Relaxed crystal structures

La(OH)3 (P63/m), relaxed in r2SCAN+D4:
{"group": "P6_3/m", "cell": {"a": 6.517, "c": 3.834}, "sites": [["La", "2c", "1/3", "2/3", 0.25], ["O", "6h", 0.3899, 0.0818, 0.25], ["H", "6h", 0.2745, 0.1328, 0.25]]}

LaO(OH) (P21), relaxed in r2SCAN+D4:
{"group": "P2_1", "cell": {"a": 6.387, "b": 3.93, "c": 4.361, "beta": 106.01}, "sites": [["La", "2a", 0.1947, 0.25, 0.3263], ["O", "2a", 0.0307, 0.2484, 0.756], ["O", "2a", 0.5511, 0.2328, 0.7739], ["H", "2a", 0.5363, 0.3566, 0.9595]]}

LaO(OH) (P21), relaxed in r2SCAN:
{"group": "P2_1", "cell": {"a": 6.408, "b": 3.94, "c": 4.384, "beta": 106.19}, "sites": [["La", "2a", 0.1941, 0.25, 0.3268], ["O", "2a", 0.0313, 0.2482, 0.7565], ["O", "2a", 0.5519, 0.2332, 0.7713], ["H", "2a", 0.5389, 0.3507, 0.9597]]}

LaO(OH) (P63mc), relaxed in r2SCAN+D4:
{"group": "P6_3mc", "cell": {"a": 4.107, "c": 6.783}, "sites": [["La", "2b", "1/3", "2/3", 0], ["O", "2b", "1/3", "2/3", 0.3519], ["O", "2a", 0, 0, 0.1077], ["H", "2a", 0, 0, 0.2492]]}

LaO(OH) (Pmn21), relaxed in r2SCAN+D4:
{"group": "Pmn2_1", "cell": {"a": 3.935, "b": 6.025, "c": 4.43}, "sites": [["La", "2a", 0, 0.2004, 0], ["O", "2a", 0, 0.0394, 0.4976], ["O", "2a", 0, 0.5742, 0.7385], ["H", "2a", 0, 0.6641, 0.9194]]}

La(OH)3 (Imm2), relaxed in r2SCAN+D4:
{"group": "Imm2", "cell": {"a": 3.684, "b": 7.429, "c": 5.221}, "sites": [["La", "2a", 0, 0, 0], ["O", "2b", 0, 0.5, 0.7964], ["H", "2b", 0, 0.5, 0.9804], ["O", "4d", 0, 0.3126, 0.2929], ["H", "4d", 0, 0.2211, 0.4247]]}

La(OH)3·H2O (P21), relaxed in r2SCAN+D4:
{"group": "P2_1", "cell": {"a": 6.345, "b": 3.841, "c": 7.482, "beta": 78.49}, "sites": [["La", "2a", 0.2822, 0, 0.3709], ["O", "2a", -0.0188, -0.0036, 0.6481], ["H", "2a", 0.0297, 0.0122, 0.7616], ["O", "2a", 0.3447, 0.5003, 0.5756], ["H", "2a", 0.2293, 0.5167, 0.6801], ["O", "2a", 0.5241, 0.0029, 0.8326], ["H", "2a", 0.5964, 0.0017, 0.9344], ["O", "2a", 0.85, 0.4846, 0.9742], ["H", "2a", 0.7008, 0.5013, 1.0643], ["H", "2a", 0.9377, 0.6868, 0.9907]]}

La(OH)3 (P1), relaxed in r2SCAN+D4:
{"group": "P1", "cell": {"a": 4.716, "b": 3.631, "c": 5.179, "alpha": 78.66, "beta": 107.39, "gamma": 66.3}, "sites": [["La", "1a", 0, 0, 0], ["O", "1a", 0.5625, 0.7307, 0.9557], ["O", "1a", 0.9511, 0.6311, 0.6497], ["O", "1a", 0.2939, 0.2516, 0.34], ["H", "1a", 0.4495, 0.8612, 0.7444], ["H", "1a", 0.0999, 0.4961, 0.561], ["H", "1a", 0.5397, 0.047, 0.4151]]}

La(OH)3·H2O (Cm), relaxed in r2SCAN+D4:
{"group": "Cm", "cell": {"a": 8.647, "b": 3.726, "c": 5.981, "beta": 94.65}, "sites": [["La", "2a", 0, 0, 0], ["O", "2a", 0.1146, 0, 0.5752], ["O", "2a", 0.408, 0, 0.7849], ["O", "2a", 0.4677, 0, 0.3034], ["O", "2a", 0.7122, 0, 0.0596], ["H", "2a", 0.3029, 0, 0.7145], ["H", "2a", 0.3724, 0, 0.3767], ["H", "2a", 0.7146, 0, 0.2213], ["H", "4b", 0.061, 0.2091, 0.5017]]}

La(OH)3·H2O (P1), relaxed in r2SCAN+D4:
{"group": "P1", "cell": {"a": 4.633, "b": 3.698, "c": 6.158, "alpha": 99.97, "beta": 94.49, "gamma": 66.54}, "sites": [["La", "1a", 0, 0, 0], ["O", "1a", 0.5848, 0.6981, 0.9605], ["O", "1a", 0.1205, 0.3638, 0.7328], ["O", "1a", 0.1331, 0.5013, 0.2452], ["O", "1a", 0.7126, 0.1434, 0.4826], ["H", "1a", 0.5785, 0.6593, 0.8012], ["H", "1a", 0.3139, 0.2644, 0.651], ["H", "1a", 0.3304, 0.4067, 0.3264], ["H", "1a", 0.85, 0.8671, 0.4197], ["H", "1a", 0.869, 0.2515, 0.5555]]}

La(OH)3·H2O (Pmn21), relaxed in r2SCAN+D4:
{"group": "Pmn2_1", "cell": {"a": 3.861, "b": 6.177, "c": 7.423}, "sites": [["La", "2a", 0, 0.0268, 0], ["O", "2a", 0, 0.2705, 0.4836], ["O", "2a", 0, 0.4488, 0.0525], ["O", "2a", 0, 0.837, 0.3037], ["O", "2a", 0, 0.8469, 0.6982], ["H", "2a", 0, 0.2905, 0.3544], ["H", "2a", 0, 0.6823, 0.2869], ["H", "2a", 0, 0.6913, 0.6972], ["H", "4b", 0.2033, 0.5456, 0.0286]]}

La(OH)3 (Pmn21), relaxed in r2SCAN+D4:
{"group": "Pmn2_1", "cell": {"a": 3.717, "b": 5.392, "c": 7.479}, "sites": [["La", "2a", 0, 0.029, 0], ["O", "2a", 0, 0.1717, 0.3123], ["O", "2a", 0, 0.1973, 0.6829], ["O", "2a", 0, 0.6658, 0.4822], ["H", "2a", 0, 0.3401, 0.3572], ["H", "2a", 0, 0.3676, 0.6395], ["H", "2a", 0, 0.6651, 0.3527]]}

La(OH)3·H2O (Pm), relaxed in r2SCAN+D4:
{"group": "Pm", "cell": {"a": 7.559, "b": 3.838, "c": 6.334, "beta": 96.24}, "sites": [["La", "1a", 0.005, 0, 0.026], ["La", "1b", 0.5099, 0.5, 1.0067], ["O", "1a", 0.5375, 0, 0.2366], ["H", "1a", 0.4567, 0, 0.3434], ["O", "1b", 0.9627, 0.5, 0.723], ["H", "1b", 0.8343, 0.5, 0.7146], ["O", "1a", 0.2869, 0, 0.8078], ["H", "1a", 0.1967, 0, 0.6864], ["O", "1b", 0.8304, 0.5, 0.1498], ["H", "1b", 0.824, 0.5, 0.3006], ["O", "1a", 0.6842, 0, 0.8399], ["H", "1a", 0.6618, 0, 0.6871], ["O", "1b", 0.2113, 0.5, 0.1479], ["H", "1b", 0.2439, 0.5, 0.2999], ["O", "1a", 0.0307, 0, 0.449], ["H", "2c", -0.0041, 0.204, 0.5334], ["O", "1b", 0.4181, 0.5, 0.5708], ["H", "2c", 0.3607, 0.2985, 0.6325]]}

La(OH)3·H2O (Pm), relaxed in r2SCAN+rVV10:
{"group": "Pm", "cell": {"a": 6.306, "b": 3.833, "c": 7.542, "beta": 96.34}, "sites": [["La", "1a", 0, 0, 0], ["La", "1b", 0.0194, 0.5, 0.495], ["O", "1a", 0.1418, 0, 0.7017], ["O", "1a", 0.1442, 0, 0.3203], ["O", "1a", 0.5628, 0, 0.9077], ["O", "1a", 0.7152, 0, 0.4522], ["O", "1b", 0.2325, 0.5, 0.0292], ["O", "1b", 0.4421, 0.5, 0.5219], ["O", "1b", 0.8014, 0.5, 0.7771], ["O", "1b", 0.8317, 0.5, 0.174], ["H", "1a", 0.2948, 0, 0.7351], ["H", "1a", 0.2957, 0, 0.3129], ["H", "1a", 0.7069, 0, 0.3233], ["H", "1b", 0.3368, 0.5, 0.9455], ["H", "1b", 0.6779, 0.5, 0.1512], ["H", "1b", 0.6791, 0.5, 0.6864], ["H", "2c", 0.5263, 0.2953, 0.4859], ["H", "2c", 0.6251, 0.2021, 0.8505]]}
